CsNaZn3O4 (Cm)

CsNaZn3O4 was built from KNaZn3O4 (Cm; itself a constructed crystal) by replacing K by Cs.

Method
We optimised the atoms and lattice with plane-wave r2SCAN in VASP, keeping the symmetry. We then ran the hybrid HSE06 (VASP) on the result. For comparison we relaxed it with PBEsol (VASP) and the machine-learned potential MACE-MPA-0.

Computing times, on virtual CPUs of a shared AMD EPYC server
Method | k-points | One run
r2SCAN (VASP) | 9×9×9 | 4.5 min on 16 CPUs
PBEsol (VASP) | 9×9×9 | 2.8 min on 6 CPUs
HSE06 (VASP) | 5×5×5 | 65 min on 16 CPUs
MACE-MPA-0 | n/a | 1 s on 1 CPU
One run is the wall time to compute the 9-atom cell from scratch, at fixed geometry with those k-points, plus any analysis of its bands, orbitals and charges, which differs between methods.

Structure
The crystal is monoclinic, Cm (No. 8), with a = 11.947 Å, b = 3.514 Å, c = 8.369 Å, β = 133.1°. Its sites are O 2a (0.8029, 0, 0.398), 2a (0.6015, 0, 0.805), 2a (0.3660, 0, 0.141), 2a (0.2562, 0, 0.656); Na 2a (0.6216, 0, 0.454); Cs 2a (0.0090, 0, 0.013); Zn 2a (0.8126, 0, 0.178), 2a (0.3698, 0, 0.560), 2a (0.1856, 0, 0.804).

Stability
At 0 K, MACE-MPA-0 finds no imaginary vibration in a supercell of 72 atoms.

Properties
Property | r2SCAN | HSE06 | PBEsol | MACE-MPA-0
Band gap (eV) | 1.99 | 3.09 | 1.40 | n/a
Formation energy (eV/atom) | −1.571 | n/a | −1.424 | −1.481
Volume per atom (Å³) | 14.25 | n/a | 14.15 | 15.00
Bulk modulus (GPa) | n/a | n/a | n/a | 69
Harmonic-mean electron mass (m_e) | 0.289 | n/a | 0.252 | n/a
Harmonic-mean hole mass (m_e) | 1.36 | n/a | 1.13 | n/a

In r2SCAN the gap is direct; the valence edge is mainly O p; the conduction edge is mainly Zn s and O s.